Relaxed crystal structures

K2CoCl6 (I4/mmm), relaxed in r2SCAN+U+rVV10:
{"group": "I4/mmm", "cell": {"a": 6.635, "c": 9.709}, "sites": [["K", "4d", 0, 0.5, 0.25], ["Co", "2a", 0, 0, 0], ["Cl", "4e", 0, 0, 0.2342], ["Cl", "8h", 0.2381, 0.2381, 0]]}

CoWCl5 (C2/m), relaxed in r2SCAN+U+rVV10:
{"group": "C2/m", "cell": {"a": 6.237, "b": 17.787, "c": 6.139, "beta": 109.63}, "sites": [["Co", "4g", 0, 0.1951, 0], ["W", "4g", 0, 0.4026, 0], ["Cl", "4i", 0.2379, 0.5, 0.2509], ["Cl", "8j", 0.2495, 0.1039, 0.2336], ["Cl", "8j", 0.2412, 0.2997, 0.2326]]}

CoMoCl5 (Cmme), relaxed in r2SCAN+U+rVV10:
{"group": "Cmme", "cell": {"a": 19.288, "b": 6.173, "c": 6.158}, "sites": [["Mo", "4c", 0, 0, 0], ["Co", "4b", 0.25, 0, 0.5], ["Cl", "4g", 0, 0.25, 0.312], ["Cl", "8n", 0.0858, 0.25, 0.8372], ["Cl", "8n", 0.1913, 0.25, 0.2964]]}
